Relaxed structures: Fm-3m NdTe(100) on Fm-3m BaO(100)

4 cells of NdTe(100) on 5 of BaO(100), with [01-1] along [01-3]; the film is strained by −2.7% and −2.7% in the plane and +0.6% along its normal. The learned potential PET-MAD placed the film on the substrate, for up to three pairs of terminations. DFT then relaxed up to 6 Å on each side of the interface, with the rest of the substrate held and the rest of the film rigid, and the same atoms of each slab alone.

The interface (35 Ba, 16 Nd, 35 O and 16 Te atoms), relaxed in r2SCAN+rVV10:
102
Lattice="3.9007 7.8013 0 -7.8013 3.9007 0 0 0 44.8" pbc="T T F"
Ba -3.901 3.9 7.27
Ba 0 3.9 7.27
Ba -3.901 7.8 7.27
Ba -0.001 7.8 7.27
Ba 3.9 7.8 7.27
O -1.955 1.942 7.408
O -5.856 5.843 7.408
O -1.955 5.843 7.408
O 1.946 5.843 7.408
O -1.955 9.743 7.408
O -0.007 0.004 9.942
O -3.908 3.905 9.942
O -0.007 3.905 9.942
O -3.908 7.806 9.942
O -0.007 7.806 9.942
Ba -1.947 1.954 10
Ba -5.848 5.855 10
Ba -1.947 5.855 10
Ba 1.953 5.855 10
Ba -1.947 9.755 10
Ba 0 0 12.78
O -1.95 1.95 12.78
Ba -3.901 3.901 12.78
Ba 0 3.901 12.78
O -5.851 5.851 12.78
O -1.95 5.851 12.78
O 1.95 5.851 12.78
Ba -3.901 7.801 12.78
Ba 0 7.801 12.78
O -1.95 9.752 12.78
O 0 0 15.538
Ba -1.95 1.95 15.538
O -3.901 3.901 15.538
O 0 3.901 15.538
Ba -5.851 5.851 15.538
Ba -1.95 5.851 15.538
Ba 1.95 5.851 15.538
O -3.901 7.801 15.538
O 0 7.801 15.538
Ba -1.95 9.752 15.538
Ba 0 0 18.296
O -1.95 1.95 18.296
Ba -3.901 3.901 18.296
Ba 0 3.901 18.296
O -5.851 5.851 18.296
O -1.95 5.851 18.296
O 1.95 5.851 18.296
Ba -3.901 7.801 18.296
Ba 0 7.801 18.296
O -1.95 9.752 18.296
Ba -1.934 1.942 20.998
Ba 1.931 5.848 20.999
O -0.002 3.895 21.142
Ba -5.828 5.836 21.052
Ba -1.97 5.859 21.06
Ba -1.946 9.743 21.092
O -3.804 3.831 21.194
O 0.103 7.816 21.161
O 3.802 7.775 21.168
O -3.996 7.867 21.203
O -5.755 5.715 23.538
O -2.066 5.985 23.547
O -1.931 9.755 23.605
Ba -7.615 3.873 23.921
Ba -0.02 3.87 23.887
Ba -3.898 3.976 23.935
Ba -3.912 7.717 23.936
Ba -0.161 7.811 23.934
O -1.479 1.894 24.766
O 1.414 5.808 24.783
Nd -1.23 1.903 26.998
Te -1.933 4.928 27.023
Nd 1.171 5.767 27.014
Te -5.922 6.634 27.004
Te -0.197 8.649 27.291
Te -3.756 10.712 27.264
Nd -4.765 3.86 27.85
Nd -3.093 7.698 27.85
Nd -2.037 4.8 30.32
Nd -5.825 6.752 30.306
Te -0.976 1.879 30.531
Te 0.916 5.771 30.536
Nd -0.042 8.736 30.476
Nd -3.92 10.617 30.461
Te -4.928 3.843 30.842
Te -2.937 7.709 30.843
Te -1.979 4.799 33.643
Te -5.88 6.75 33.643
Te -0.029 8.7 33.643
Te -3.929 10.65 33.643
Nd -1.006 1.874 33.888
Nd -4.907 3.824 33.888
Nd 0.944 5.774 33.888
Nd -2.957 7.725 33.888
Nd -1.984 4.803 36.747
Nd -5.885 6.753 36.747
Nd -0.034 8.703 36.747
Nd -3.934 10.653 36.747
Te -1.008 1.877 37.306
Te -4.909 3.827 37.306
Te 0.942 5.777 37.306
Te -2.959 7.728 37.306

The strained slab of Fm-3m NdTe(100) alone (16 Nd and 16 Te atoms), relaxed in r2SCAN+rVV10:
32
Lattice="3.9007 7.8013 0 -7.8013 3.9007 0 0 0 24" pbc="T T F"
Te -1.975 4.786 6.765
Te -5.876 6.736 6.764
Te -0.025 8.687 6.765
Te -3.925 10.637 6.764
Nd -1 1.861 7.52
Nd -4.901 3.811 7.52
Nd 0.95 5.761 7.52
Nd -2.951 7.712 7.52
Nd -1.976 4.786 10.003
Nd -5.876 6.737 10.002
Nd -0.025 8.687 10.003
Nd -3.926 10.637 10.002
Te -1 1.861 10.629
Te -4.901 3.811 10.629
Te 0.95 5.761 10.63
Te -2.951 7.712 10.629
Te -1.974 4.786 13.525
Te -5.875 6.736 13.525
Te -0.024 8.687 13.525
Te -3.925 10.637 13.525
Nd -1.002 1.86 13.771
Nd -4.902 3.811 13.771
Nd 0.949 5.761 13.771
Nd -2.952 7.711 13.771
Nd -1.979 4.789 16.63
Nd -5.88 6.74 16.63
Nd -0.029 8.69 16.63
Nd -3.93 10.64 16.63
Te -1.004 1.863 17.188
Te -4.905 3.814 17.188
Te 0.946 5.764 17.188
Te -2.954 7.714 17.188
